Relaxed point defects in OsMg15Br6Cl26 (C2/m)

Each is one defect in a periodic cell, named by the atoms that it adds and removes. Nearby atoms may have rearranged, and its site needn't be the most stable one. Unless it was free, the lattice is the bulk crystal's, which may come from another functional.

Cl in place of one Mg atom (Br12Cl53Mg29Os2, charge -2, atomic moments summing to 0.9 μB), loosely relaxed in r2SCAN+rVV10:
96
Lattice="-11.8342 0 0.0019 -5.9157 0 -12.6438 0 -14.5976 0" pbc="T T T"
Mg -11.827 -10.987 -12.638
Cl -16.033 -10.88 -11.921
Cl -10.435 -12.797 -11.608
Br -10.302 -9.077 -11.642
Br -10.331 -5.483 -11.635
Cl -16.586 -5.297 -11.63
Br -16.356 -2 -11.634
Cl -10.476 -1.812 -11.604
Br -16.161 -13.467 -11.522
Cl -16.218 -8.258 -11.325
Br -7.438 -0.043 -10.593
Cl -13.056 -10.973 -10.468
Br -13.2 -7.281 -10.534
Cl -7.385 -7.257 -10.49
Cl -7.422 -3.65 -10.46
Cl -13.162 -3.621 -10.5
Cl -13.112 -0.002 -10.509
Cl -7.301 -10.899 -10.384
Mg -5.836 -9.157 -9.657
Mg -5.882 -12.644 -9.603
Mg -11.733 -12.77 -9.462
Mg -5.999 -5.503 -9.495
Mg -11.8 -1.816 -9.476
Mg -11.717 -9.157 -9.418
Mg -11.764 -5.447 -9.427
Mg -5.973 -1.856 -9.436
Cl -10.391 -10.972 -8.361
Cl -4.499 -10.935 -8.399
Cl -10.422 -7.277 -8.366
Cl -4.632 -3.669 -8.39
Cl -10.446 -3.623 -8.404
Cl -10.427 -0.026 -8.418
Cl -4.603 -7.197 -8.31
Cl -4.594 -0.074 -8.349
Cl -13.168 -12.777 -7.419
Cl -7.254 -12.774 -7.383
Cl -13.173 -9.14 -7.397
Cl -7.261 -9.119 -7.382
Cl -13.196 -5.47 -7.391
Cl -13.201 -1.828 -7.411
Cl -7.367 -5.453 -7.339
Cl -7.348 -1.825 -7.327
Mg -5.914 -10.936 -6.378
Mg -5.949 -14.58 -6.329
Mg -11.81 -10.951 -6.291
Mg -11.843 -7.317 -6.315
Mg -5.99 -7.304 -6.331
Mg -11.861 -3.66 -6.337
Mg -5.998 -3.651 -6.318
Mg -11.851 0.001 -6.338
Cl -10.477 -12.83 -5.339
Cl -4.568 -12.783 -5.263
Cl -10.484 -9.086 -5.315
Cl -4.574 -9.115 -5.272
Cl -10.505 -5.462 -5.283
Cl -4.629 -5.442 -5.259
Cl -10.507 -1.861 -5.308
Cl -4.618 -1.837 -5.254
Cl -13.229 -10.95 -4.283
Cl -7.28 -10.968 -4.272
Cl -13.224 -7.323 -4.271
Cl -13.283 -3.687 -4.308
Cl -13.209 -0.001 -4.296
Cl -7.326 -14.582 -4.221
Cl -7.332 -7.306 -4.242
Cl -7.36 -3.622 -4.205
Mg -5.941 -12.763 -3.182
Mg -5.954 -9.163 -3.211
Mg -11.914 -5.519 -3.197
Mg -5.996 -5.462 -3.2
Mg -11.939 -1.862 -3.247
Mg -5.978 -1.8 -3.173
Mg -11.805 -12.684 -3.131
Mg -11.811 -9.192 -3.071
Cl -10.313 -10.946 -2.512
Cl -10.514 -7.236 -2.15
Cl -10.628 -3.681 -2.163
Cl -4.581 -10.979 -2.138
Br -4.465 -7.295 -2.112
Cl -4.634 -3.623 -2.145
Br -10.392 -0.117 -2.098
Cl -4.602 -0.002 -2.138
Cl -7.278 -12.785 -1.052
Cl -1.336 -9.08 -1.105
Cl -1.496 -5.498 -1.132
Br -1.677 -1.833 -1.137
Br -1.392 -12.872 -1.023
Br -7.406 -9.084 -1.01
Br -7.447 -5.506 -1.001
Cl -7.298 -1.793 -1.037
Mg -5.907 -14.573 -0.007
Os -5.898 -7.287 -0.013
Mg -0.133 -7.323 -0.04
Mg -0.252 -3.684 -0.036
Mg -5.943 -3.6 0.001
Os -0.051 -0.169 -0.023

Cl in place of one Os atom (Br12Cl53Mg30Os, charge -1), loosely relaxed in r2SCAN+rVV10:
96
Lattice="-11.8342 0 0.0019 -5.9157 0 -12.6438 0 -14.5976 0" pbc="T T T"
Mg -11.895 -11.009 -12.615
Os -11.84 -7.33 -12.64
Mg -5.9 -7.253 -12.609
Mg -11.811 -3.631 -12.634
Mg -5.92 -3.609 -12.637
Mg -11.854 -0.033 -12.624
Mg -5.874 -10.858 -12.505
Br -10.336 -9.117 -11.623
Cl -16.396 -5.475 -11.568
Br -10.322 -5.548 -11.624
Br -16.227 -1.86 -11.598
Cl -10.47 -1.826 -11.579
Cl -10.553 -12.803 -11.546
Cl -16.376 -9.001 -11.531
Br -16.149 -12.557 -11.442
Br -13.297 -7.318 -10.553
Br -7.432 -14.534 -10.461
Cl -13.168 -10.958 -10.463
Cl -7.262 -7.262 -10.473
Cl -13.149 -3.678 -10.508
Cl -7.292 -3.666 -10.498
Cl -13.2 -0.037 -10.513
Cl -7.267 -10.809 -10.399
Mg -11.867 -12.817 -9.45
Mg -5.9 -12.758 -9.468
Mg -5.911 -5.419 -9.47
Mg -11.83 -1.854 -9.485
Mg -5.903 -1.757 -9.548
Mg -11.794 -9.168 -9.431
Mg -5.885 -9.064 -9.406
Mg -11.792 -5.481 -9.444
Cl -4.517 -14.57 -8.36
Cl -10.449 -10.996 -8.412
Cl -10.449 -7.337 -8.386
Cl -4.539 -7.246 -8.374
Cl -10.44 -3.672 -8.422
Cl -4.555 -3.642 -8.386
Cl -10.486 -0.037 -8.421
Cl -4.545 -10.87 -8.314
Cl -13.195 -12.801 -7.354
Cl -13.189 -9.154 -7.354
Cl -13.189 -5.532 -7.384
Cl -7.291 -5.453 -7.357
Cl -13.201 -1.881 -7.4
Cl -7.255 -12.733 -7.304
Cl -7.292 -9.079 -7.319
Cl -7.252 -1.813 -7.335
Mg -11.823 -10.966 -6.351
Mg -11.828 -3.72 -6.357
Mg -11.823 -0.076 -6.363
Mg -5.883 -14.587 -6.339
Mg -5.922 -10.932 -6.296
Mg -11.821 -7.337 -6.311
Mg -5.937 -7.267 -6.315
Mg -5.916 -3.619 -6.336
Cl -10.4 -12.785 -5.378
Cl -10.474 -9.166 -5.257
Cl -10.467 -5.543 -5.282
Cl -4.571 -5.461 -5.269
Cl -10.486 -1.924 -5.338
Cl -4.545 -12.756 -5.22
Cl -4.575 -9.106 -5.241
Cl -4.529 -1.822 -5.245
Cl -13.216 -3.773 -4.324
Cl -13.119 -0.01 -4.281
Cl -13.186 -10.983 -4.244
Cl -7.316 -10.966 -4.21
Cl -13.215 -7.357 -4.231
Cl -7.319 -7.287 -4.242
Cl -7.303 -3.618 -4.239
Cl -7.251 -0.014 -4.234
Mg -11.721 -12.739 -3.37
Mg -5.935 -12.794 -3.162
Mg -5.982 -9.132 -3.198
Mg -11.857 -5.537 -3.164
Mg -5.969 -5.447 -3.212
Mg -11.89 -1.981 -3.196
Mg -5.894 -1.834 -3.171
Mg -11.845 -9.128 -3.14
Br -10.026 -0.298 -2.298
Cl -10.475 -3.785 -2.176
Cl -4.64 -10.953 -2.114
Cl -10.518 -10.942 -2.127
Cl -10.469 -7.335 -2.132
Br -4.463 -7.307 -2.079
Cl -4.603 -3.678 -2.142
Cl -4.577 0 -2.095
Cl -11.954 -13.812 -1.261
Br -1.617 -2.057 -1.19
Cl -7.298 -12.815 -1.055
Cl -1.346 -5.554 -1.062
Cl -7.244 -1.849 -1.056
Br -7.452 -9.099 -1.012
Cl -1.324 -9.058 -1.018
Br -7.418 -5.53 -1.01
Br -1.935 -12.43 -0.768

Cl in place of one Os atom (Br12Cl53Mg30Os, charge -3), loosely relaxed in r2SCAN+rVV10:
96
Lattice="-11.8342 0 0.0019 -5.9157 0 -12.6438 0 -14.5976 0" pbc="T T T"
Mg -5.943 -3.612 -12.638
Cl -6.08 -13.891 -12.264
Br -10.219 -9.048 -11.683
Cl -10.435 -12.809 -11.607
Cl -16.365 -8.952 -11.582
Cl -16.431 -5.525 -11.598
Br -10.308 -5.489 -11.644
Cl -10.511 -1.821 -11.594
Br -16.178 -2.048 -11.441
Br -15.638 -12.12 -11.151
Cl -7.165 -11.037 -10.554
Cl -13.161 -14.577 -10.54
Cl -12.905 -10.823 -10.463
Cl -7.264 -7.367 -10.466
Br -13.212 -7.29 -10.526
Cl -7.313 -3.817 -10.472
Cl -13.15 -3.659 -10.5
Mg -5.883 -13.179 -10.016
Br -7.824 -0.324 -9.909
Mg -11.774 -12.759 -9.481
Mg -5.796 -9.241 -9.526
Mg -5.901 -5.547 -9.483
Mg -5.964 -1.943 -9.461
Mg -11.863 -1.803 -9.482
Mg -11.571 -9.08 -9.433
Mg -11.749 -5.421 -9.437
Cl -10.309 -10.967 -8.395
Cl -4.533 -7.297 -8.383
Cl -10.335 -7.219 -8.378
Cl -10.445 -3.592 -8.412
Cl -4.588 -0.068 -8.414
Cl -10.589 -0.002 -8.352
Cl -4.558 -3.751 -8.343
Cl -4.484 -10.794 -8.204
Cl -13.206 -12.696 -7.454
Cl -13.056 -9.059 -7.435
Cl -7.303 -9.119 -7.398
Cl -13.145 -5.484 -7.378
Cl -13.265 -1.864 -7.423
Cl -7.268 -12.767 -7.292
Cl -7.279 -5.511 -7.336
Cl -7.256 -1.969 -7.162
Mg -5.947 -14.59 -6.364
Mg -5.956 -10.977 -6.352
Mg -11.754 -10.914 -6.384
Mg -5.95 -7.343 -6.354
Mg -11.947 -14.591 -6.332
Mg -11.747 -7.287 -6.296
Mg -5.876 -3.699 -6.269
Mg -11.852 -3.635 -6.325
Cl -10.527 -12.768 -5.359
Cl -10.401 -9.089 -5.264
Cl -10.442 -5.446 -5.282
Cl -10.547 -1.842 -5.346
Cl -4.568 -12.783 -5.223
Cl -4.63 -9.109 -5.224
Cl -4.565 -5.518 -5.243
Cl -4.536 -1.842 -5.225
Cl -13.173 -10.802 -4.458
Cl -7.372 -10.973 -4.251
Cl -13.172 -7.28 -4.271
Cl -7.35 -7.275 -4.254
Cl -13.209 -3.708 -4.282
Cl -13.302 -0.038 -4.348
Cl -7.31 -3.664 -4.192
Cl -7.278 -0.021 -4.235
Mg -11.92 -12.81 -3.24
Mg -5.97 -12.786 -3.189
Mg -6.071 -9.131 -3.22
Mg -11.836 -5.476 -3.157
Mg -5.975 -5.462 -3.188
Mg -5.94 -1.816 -3.175
Mg -11.862 -9.153 -3.137
Mg -11.894 -1.806 -3.124
Br -10.289 0 -2.392
Cl -10.511 -10.984 -2.154
Cl -4.719 -10.888 -2.189
Cl -10.466 -7.299 -2.177
Cl -10.481 -3.695 -2.159
Br -4.478 -7.302 -2.112
Cl -4.624 -3.655 -2.135
Cl -4.61 -0.011 -2.12
Br -1.931 -12.33 -1.627
Cl -7.265 -12.776 -1.05
Cl -1.339 -9.03 -1.105
Cl -1.341 -5.53 -1.071
Br -1.631 -2.001 -1.143
Cl -7.301 -1.81 -1.061
Br -7.439 -9.074 -0.971
Br -7.436 -5.521 -0.99
Mg -5.926 -14.593 -0.009
Mg -11.781 -11.575 -0.044
Mg -5.864 -10.981 -0.008
Os -5.891 -7.291 -0.001
Mg -0.016 -7.341 -0.001
Mg -5.94 -3.591 -0.006

Cl in place of one Os atom (Br12Cl53Mg30Os, charge -2, atomic moments summing to 0.8 μB), relaxed in r2SCAN+rVV10:
96
Lattice="-11.8342 0 0.0019 -5.9157 0 -12.6438 0 -14.5976 0" pbc="T T T"
Mg -11.927 -11.014 -12.619
Mg -5.947 -11.033 -12.564
Mg -17.683 -7.272 -12.622
Os -11.857 -7.32 -12.634
Mg -11.81 -3.62 -12.639
Mg -11.878 -0.027 -12.624
Cl -16.395 -9.06 -11.55
Br -10.36 -9.128 -11.634
Cl -16.373 -5.483 -11.566
Br -10.325 -5.548 -11.63
Br -16.199 -1.871 -11.609
Cl -10.481 -1.823 -11.572
Cl -10.619 -12.819 -11.507
Br -16.082 -12.538 -11.379
Cl -13.19 -10.942 -10.452
Br -13.308 -7.33 -10.54
Cl -7.242 -7.264 -10.48
Cl -13.16 -3.686 -10.519
Cl -7.272 -3.676 -10.498
Cl -13.237 -0.062 -10.511
Br -7.461 -14.535 -10.425
Cl -7.26 -10.837 -10.361
Mg -5.889 -1.748 -9.577
Mg -5.886 -12.763 -9.474
Mg -5.898 -5.429 -9.48
Mg -11.852 -1.854 -9.48
Mg -11.919 -12.826 -9.433
Mg -11.796 -9.188 -9.412
Mg -5.867 -9.087 -9.439
Mg -11.802 -5.489 -9.447
Cl -4.478 -14.581 -8.37
Cl -10.475 -11.013 -8.392
Cl -10.455 -7.345 -8.391
Cl -4.535 -7.253 -8.383
Cl -10.458 -3.685 -8.441
Cl -4.534 -3.65 -8.404
Cl -10.514 -0.039 -8.428
Cl -4.523 -10.855 -8.298
Cl -13.19 -5.54 -7.378
Cl -7.279 -5.439 -7.367
Cl -13.224 -1.89 -7.409
Cl -7.205 -1.806 -7.351
Cl -13.219 -12.817 -7.339
Cl -7.216 -12.748 -7.313
Cl -13.182 -9.174 -7.326
Cl -7.29 -9.07 -7.34
Mg -5.804 -14.58 -6.348
Mg -11.826 -11.009 -6.283
Mg -5.921 -10.923 -6.305
Mg -11.814 -7.354 -6.297
Mg -5.943 -7.262 -6.332
Mg -11.847 -3.715 -6.35
Mg -5.886 -3.607 -6.346
Mg -11.821 -0.085 -6.33
Cl -10.404 -12.811 -5.385
Cl -10.476 -1.957 -5.414
Cl -10.458 -9.169 -5.255
Cl -10.462 -5.546 -5.299
Cl -4.571 -5.462 -5.273
Cl -4.513 -12.713 -5.22
Cl -4.613 -9.08 -5.233
Cl -4.477 -1.838 -5.248
Cl -7.37 -10.967 -4.266
Cl -7.355 -7.244 -4.265
Cl -13.181 -3.757 -4.296
Cl -7.283 -3.593 -4.254
Cl -13.112 -0.054 -4.264
Cl -7.159 -0.004 -4.3
Cl -13.1 -11.059 -4.175
Cl -13.19 -7.364 -4.226
Mg -11.557 -12.946 -3.176
Mg -5.947 -12.777 -3.18
Mg -6.09 -9.104 -3.222
Mg -11.835 -5.525 -3.164
Mg -5.977 -5.424 -3.217
Mg -5.867 -1.809 -3.174
Mg -11.823 -9.175 -3.121
Mg -11.803 -1.9 -3.132
Br -9.895 -0.301 -2.546
Cl -4.776 -10.876 -2.171
Cl -10.432 -7.324 -2.16
Cl -10.438 -3.79 -2.166
Cl -4.574 -14.571 -2.084
Cl -10.476 -10.952 -2.07
Br -4.509 -7.305 -2.092
Cl -4.596 -3.672 -2.147
Br -1.631 -2.119 -1.204
Cl -7.317 -12.82 -1.066
Cl -1.308 -5.552 -1.05
Cl -7.234 -1.849 -1.065
Cl -12.156 -13.762 -1.049
Br -7.5 -9.075 -0.992
Cl -1.289 -8.966 -1.043
Br -7.425 -5.516 -1.012
Br -2.237 -12.016 -0.802
Mg -11.818 -3.608 -0.009

Br in place of one Mg atom (Br13Cl52Mg29Os2, charge -1), loosely relaxed in r2SCAN+rVV10:
96
Lattice="-11.8342 0 0.0019 -5.9157 0 -12.6438 0 -14.5976 0" pbc="T T T"
Mg -11.868 -14.584 -12.633
Mg -11.892 -10.985 -12.64
Mg -17.594 -7.324 -12.57
Os -11.856 -7.287 -12.638
Mg -17.574 -3.74 -12.604
Os -5.904 -0.096 -12.592
Br -16.386 -12.836 -11.607
Cl -10.499 -12.781 -11.598
Br -10.367 -9.089 -11.627
Br -10.325 -5.503 -11.632
Br -16.149 -1.816 -11.553
Cl -10.468 -1.79 -11.603
Cl -16.431 -9.109 -11.53
Cl -16.271 -5.488 -11.511
Cl -13.205 -10.976 -10.506
Br -13.305 -7.288 -10.546
Cl -7.242 -7.245 -10.503
Cl -7.162 -3.688 -10.487
Cl -13.149 -3.615 -10.506
Br -7.389 -0.087 -10.53
Cl -13.18 -0.002 -10.51
Cl -7.443 -10.946 -10.099
Mg -11.841 -12.763 -9.468
Mg -5.936 -9.184 -9.533
Mg -11.801 -1.804 -9.475
Mg -5.95 -12.68 -9.448
Mg -11.828 -9.15 -9.435
Mg -5.86 -5.518 -9.431
Mg -11.787 -5.45 -9.443
Mg -5.845 -1.868 -9.381
Cl -10.446 -14.585 -8.443
Cl -10.488 -10.961 -8.403
Cl -10.444 -7.292 -8.416
Cl -4.531 -7.318 -8.378
Cl -4.484 -3.679 -8.355
Cl -10.415 -3.616 -8.435
Cl -4.551 -0.006 -8.359
Cl -4.517 -10.951 -8.344
Cl -13.196 -12.783 -7.375
Cl -13.195 -9.105 -7.365
Cl -7.252 -5.462 -7.353
Cl -13.151 -5.437 -7.37
Cl -13.155 -1.822 -7.377
Cl -7.273 -12.829 -7.28
Cl -7.26 -9.084 -7.308
Cl -7.255 -1.857 -7.328
Mg -11.808 -14.583 -6.34
Mg -11.836 -10.927 -6.317
Mg -5.927 -10.948 -6.327
Mg -11.782 -7.285 -6.332
Mg -5.899 -7.313 -6.317
Mg -5.892 -3.661 -6.303
Mg -11.775 -3.641 -6.332
Mg -5.892 -0.003 -6.292
Cl -10.447 -12.775 -5.335
Cl -10.463 -9.101 -5.311
Cl -4.547 -5.467 -5.252
Cl -10.404 -5.444 -5.299
Cl -10.412 -1.818 -5.312
Cl -4.568 -12.783 -5.208
Cl -4.562 -9.137 -5.232
Cl -4.546 -1.829 -5.23
Cl -7.343 -10.969 -4.262
Cl -13.208 -10.926 -4.259
Cl -7.315 -7.274 -4.26
Cl -13.134 -7.231 -4.286
Cl -13.129 -0.018 -4.254
Cl -13.135 -3.658 -4.242
Cl -7.302 -3.628 -4.233
Cl -7.317 -0.031 -4.21
Mg -6.012 -12.777 -3.176
Mg -11.751 -12.652 -3.209
Mg -6.02 -9.145 -3.216
Mg -11.749 -5.481 -3.165
Mg -5.969 -5.446 -3.209
Mg -11.768 -1.863 -3.221
Mg -5.946 -1.826 -3.164
Mg -11.786 -9.11 -3.119
Cl -10.402 -10.901 -2.312
Cl -10.364 -3.652 -2.154
Cl -4.692 -10.976 -2.149
Cl -10.38 -7.257 -2.14
Br -4.516 -7.282 -2.092
Cl -4.583 -3.619 -2.132
Cl -4.628 -0.006 -2.117
Br -10.352 0.001 -2.031
Cl -1.49 -8.462 -1.247
Br -1.623 -13.392 -1.076
Cl -7.329 -12.804 -1.04
Br -7.457 -9.068 -1.006
Br -7.42 -5.481 -1.012
Cl -1.215 -5.389 -1.039
Br -1.413 -1.981 -1.012
Cl -7.288 -1.815 -1.045
Br -1.622 -10.971 -0.737
Mg -5.905 -3.599 0.002

Br in place of one Mg atom (Br13Cl52Mg29Os2, charge -3), loosely relaxed in r2SCAN+rVV10:
96
Lattice="-11.8342 0 0.0019 -5.9157 0 -12.6438 0 -14.5976 0" pbc="T T T"
Mg -17.693 -3.68 -12.638
Mg -11.779 -0.061 -12.57
Os -11.846 -7.274 -12.546
Br -16.354 -12.812 -11.656
Cl -16.445 -9.093 -11.696
Br -10.363 -9.091 -11.551
Cl -16.324 -5.449 -11.625
Br -16.233 -1.75 -11.647
Cl -10.437 -12.81 -11.51
Br -10.335 -5.468 -11.527
Cl -10.454 -1.851 -11.516
Cl -7.222 -7.152 -10.775
Cl -7.381 -10.94 -10.622
Br -7.353 -0.03 -10.632
Cl -13.18 -10.996 -10.501
Br -13.413 -7.303 -10.514
Cl -7.203 -3.655 -10.537
Cl -13.203 -3.615 -10.501
Cl -13.172 -0.04 -10.452
Mg -11.829 -12.775 -9.459
Mg -6.004 -9.143 -9.547
Mg -11.887 -9.152 -9.434
Mg -11.916 -5.452 -9.439
Mg -5.899 -5.515 -9.437
Mg -11.836 -1.833 -9.437
Mg -5.859 -1.831 -9.404
Mg -5.953 -12.684 -9.324
Cl -4.506 -10.885 -8.781
Cl -4.571 -7.362 -8.465
Cl -4.474 -3.661 -8.47
Cl -10.495 -10.958 -8.387
Cl -10.599 -7.248 -8.403
Cl -10.483 -3.64 -8.402
Cl -10.477 -0.018 -8.405
Cl -4.52 -0.008 -8.398
Cl -7.727 -8.602 -8.023
Cl -7.436 -13.1 -7.505
Cl -13.207 -12.779 -7.372
Cl -7.198 -5.402 -7.378
Cl -7.231 -1.903 -7.358
Cl -13.224 -9.125 -7.334
Cl -13.229 -5.425 -7.313
Cl -13.196 -1.828 -7.344
Mg -5.99 -7.952 -6.424
Mg -11.833 -14.578 -6.332
Mg -5.932 -14.529 -6.289
Mg -11.858 -10.933 -6.323
Mg -11.849 -7.285 -6.311
Mg -5.858 -3.684 -6.307
Mg -11.815 -3.642 -6.32
Br -6.258 -10.414 -5.959
Cl -10.495 -12.75 -5.293
Cl -10.481 -9.116 -5.28
Cl -10.41 -5.445 -5.319
Cl -10.439 -1.815 -5.316
Cl -4.571 -1.832 -5.26
Cl -4.417 -5.23 -5.225
Cl -4.485 -13.087 -5.059
Cl -4.075 -8.439 -4.965
Cl -13.239 -10.914 -4.264
Cl -7.255 -7.326 -4.33
Cl -13.172 -0.023 -4.261
Cl -13.089 -7.192 -4.198
Cl -7.28 -3.681 -4.185
Cl -13.13 -3.636 -4.231
Cl -7.353 -0.125 -4.166
Mg -5.937 -9.441 -3.62
Cl -7.722 -11.241 -3.389
Mg -5.83 -5.56 -3.31
Mg -5.994 -12.84 -3.197
Mg -11.884 -12.725 -3.229
Mg -11.86 -9.093 -3.198
Mg -11.707 -5.435 -3.199
Mg -5.912 -1.865 -3.17
Mg -11.783 -1.823 -3.216
Cl -10.41 -7.292 -2.162
Br -10.333 -14.552 -2.119
Cl -4.572 -11.053 -2.134
Cl -10.626 -10.908 -2.103
Cl -10.398 -3.628 -2.147
Cl -4.546 -3.634 -2.083
Cl -4.592 -0.084 -2.029
Br -4.493 -7.304 -1.926
Br -1.548 -12.851 -1.083
Cl -1.398 -9.041 -1.136
Cl -1.274 -5.429 -1.148
Br -1.472 -1.833 -1.082
Br -7.327 -9.045 -0.966
Br -7.379 -5.523 -1.035
Cl -7.264 -1.861 -0.997
Cl -7.252 -12.947 -0.811
Mg -11.77 -7.257 -0.09
Os -11.842 -0.015 -0.064
Mg -5.925 -11.022 -0.043
Mg -0.11 -10.887 -0.008
Mg -5.899 -3.648 -0.012

Br in place of one Mg atom (Br13Cl52Mg29Os2, charge -2, atomic moments summing to 0.8 μB), loosely relaxed in r2SCAN+rVV10:
96
Lattice="-11.8342 0 0.0019 -5.9157 0 -12.6438 0 -14.5976 0" pbc="T T T"
Mg -11.86 -14.574 -12.636
Mg -17.629 -7.32 -12.614
Os -11.874 -7.281 -12.628
Mg -17.488 -3.667 -12.608
Os -17.707 -0.184 -12.615
Br -16.385 -12.86 -11.631
Cl -10.489 -12.785 -11.591
Br -10.374 -9.075 -11.629
Br -10.311 -5.504 -11.65
Cl -10.461 -1.79 -11.611
Cl -16.437 -9.081 -11.536
Cl -16.259 -5.499 -11.512
Br -16.066 -1.825 -11.499
Br -7.367 -0.12 -10.55
Cl -13.187 -10.98 -10.504
Br -13.302 -7.292 -10.528
Cl -7.241 -7.241 -10.5
Cl -7.119 -3.681 -10.483
Cl -13.123 -3.621 -10.501
Cl -13.161 -0.001 -10.505
Cl -7.468 -10.952 -9.992
Mg -5.942 -9.192 -9.553
Mg -11.824 -12.764 -9.462
Mg -5.944 -12.697 -9.497
Mg -11.759 -5.459 -9.451
Mg -11.776 -1.798 -9.475
Mg -11.816 -9.163 -9.431
Mg -5.838 -5.519 -9.449
Mg -5.814 -1.862 -9.397
Cl -10.429 -14.578 -8.426
Cl -10.49 -10.968 -8.373
Cl -10.422 -7.306 -8.412
Cl -4.53 -7.324 -8.372
Cl -10.391 -3.62 -8.448
Cl -4.515 -10.955 -8.348
Cl -4.468 -3.688 -8.333
Cl -4.542 -0.001 -8.343
Cl -13.192 -12.785 -7.378
Cl -13.182 -9.11 -7.367
Cl -7.244 -5.463 -7.362
Cl -13.12 -5.437 -7.393
Cl -13.135 -1.839 -7.396
Cl -7.273 -12.848 -7.281
Cl -7.269 -9.07 -7.302
Cl -7.243 -1.863 -7.335
Mg -5.947 -10.952 -6.35
Mg -11.803 -14.584 -6.322
Mg -11.846 -10.937 -6.269
Mg -11.752 -7.294 -6.326
Mg -5.903 -7.313 -6.32
Mg -5.893 -3.661 -6.307
Mg -11.749 -3.649 -6.332
Mg -5.897 -0.007 -6.295
Cl -10.495 -12.775 -5.275
Cl -10.484 -9.119 -5.278
Cl -10.374 -5.446 -5.313
Cl -10.4 -1.825 -5.324
Cl -4.588 -12.778 -5.213
Cl -4.581 -9.142 -5.236
Cl -4.558 -5.47 -5.248
Cl -4.553 -1.832 -5.225
Cl -13.14 -7.183 -4.363
Cl -7.372 -10.974 -4.283
Cl -7.338 -7.273 -4.276
Cl -13.118 -3.673 -4.261
Cl -13.157 -0.083 -4.31
Cl -13.246 -10.926 -4.236
Cl -7.314 -3.623 -4.244
Cl -7.333 -0.032 -4.221
Mg -6.035 -12.773 -3.179
Mg -6.051 -9.157 -3.227
Mg -11.749 -5.5 -3.155
Mg -6 -5.445 -3.215
Mg -11.781 -1.858 -3.215
Mg -5.963 -1.82 -3.164
Mg -11.849 -12.652 -3.061
Mg -11.879 -9.138 -3.028
Cl -10.441 -10.896 -2.276
Cl -4.714 -10.973 -2.176
Cl -10.352 -7.248 -2.163
Cl -10.327 -3.649 -2.189
Br -4.572 -7.282 -2.104
Cl -4.599 -3.623 -2.143
Br -10.318 -0.051 -2.051
Cl -4.658 -0.003 -2.133
Cl -1.532 -8.22 -1.395
Br -1.598 -13.506 -1.176
Cl -7.334 -12.797 -1.032
Br -7.464 -9.076 -1
Br -7.434 -5.477 -1.011
Cl -1.152 -5.291 -1.007
Br -1.4 -2.005 -1.024
Cl -7.288 -1.813 -1.038
Br -1.722 -10.85 -0.544
Mg -5.941 -10.988 -0.003
Mg -5.903 -3.598 -0.001

Br in place of one Os atom (Br13Cl52Mg30Os, charge -1), relaxed in r2SCAN+rVV10:
96
Lattice="-11.8342 0 0.0019 -5.9157 0 -12.6438 0 -14.5976 0" pbc="T T T"
Mg -11.958 -10.973 -12.635
Mg -17.656 -10.931 -12.637
Mg -17.67 -7.293 -12.64
Br -7.587 -13.844 -12.229
Cl -10.636 -12.76 -11.575
Cl -16.338 -9.08 -11.568
Br -10.353 -9.103 -11.644
Cl -16.357 -5.503 -11.577
Br -10.332 -5.508 -11.638
Br -16.248 -1.857 -11.572
Cl -10.53 -1.777 -11.591
Br -16.199 -12.692 -11.531
Br -13.293 -7.282 -10.559
Cl -13.231 -10.904 -10.479
Cl -7.215 -10.91 -10.488
Cl -7.216 -7.325 -10.506
Cl -13.175 -3.658 -10.512
Cl -7.216 -3.736 -10.455
Cl -13.264 -0.013 -10.517
Br -7.593 -0.23 -9.952
Mg -11.945 -12.769 -9.473
Mg -11.794 -9.132 -9.451
Mg -5.851 -9.128 -9.466
Mg -5.854 -5.515 -9.476
Mg -11.884 -1.824 -9.485
Mg -5.799 -12.758 -9.44
Mg -11.779 -5.445 -9.444
Mg -5.705 -1.969 -9.435
Cl -10.448 -10.981 -8.47
Cl -10.569 -14.588 -8.433
Cl -10.419 -7.299 -8.42
Cl -4.491 -7.321 -8.396
Cl -10.441 -3.612 -8.436
Cl -4.487 -10.91 -8.348
Cl -4.441 -3.76 -8.333
Cl -4.482 -0.019 -8.339
Cl -13.219 -12.742 -7.366
Cl -13.143 -9.11 -7.367
Cl -7.238 -9.126 -7.37
Cl -13.145 -5.492 -7.372
Cl -7.223 -5.499 -7.364
Cl -13.22 -1.863 -7.392
Cl -7.195 -12.75 -7.316
Cl -7.168 -1.9 -7.287
Mg -11.759 -10.937 -6.378
Mg -5.87 -10.945 -6.3
Mg -11.761 -7.296 -6.322
Mg -5.887 -7.312 -6.328
Mg -11.792 -3.658 -6.333
Mg -5.842 -3.69 -6.279
Mg -11.865 -0.032 -6.345
Mg -5.842 -0.017 -6.286
Cl -10.403 -12.777 -5.414
Cl -10.387 -9.117 -5.311
Cl -10.413 -5.488 -5.295
Cl -10.474 -1.84 -5.326
Cl -4.529 -12.766 -5.201
Cl -4.54 -9.128 -5.247
Cl -4.523 -5.507 -5.242
Cl -4.507 -1.844 -5.201
Cl -13.185 -14.591 -4.314
Cl -7.32 -10.959 -4.263
Cl -13.097 -10.894 -4.331
Cl -7.294 -7.297 -4.273
Cl -13.162 -3.725 -4.31
Cl -7.295 -3.652 -4.251
Cl -7.277 -0.015 -4.252
Cl -13.138 -7.319 -4.24
Mg -11.661 -12.819 -3.311
Mg -5.986 -12.786 -3.165
Mg -11.753 -9.115 -3.191
Mg -5.99 -9.134 -3.213
Mg -11.801 -5.474 -3.172
Mg -5.961 -5.458 -3.198
Mg -5.949 -1.826 -3.16
Mg -11.845 -1.84 -3.146
Cl -10.419 -10.926 -2.164
Cl -10.415 -7.304 -2.155
Cl -10.435 -3.711 -2.162
Br -10.359 -0.011 -2.152
Cl -4.632 -14.585 -2.081
Cl -4.698 -10.939 -2.123
Br -4.458 -7.308 -2.085
Cl -4.635 -3.653 -2.134
Br -1.733 -12.381 -1.577
Br -1.647 -2.148 -1.234
Cl -7.363 -12.782 -1.079
Cl -1.26 -9.083 -1.058
Cl -1.294 -5.579 -1.061
Cl -7.326 -1.823 -1.072
Br -7.469 -9.053 -1.03
Br -7.435 -5.51 -1.022
Os -5.928 -7.296 -0.009
Mg -11.823 -3.627 -0.016
Mg -5.943 -3.598 -0.004
Mg -6.033 0.001 0
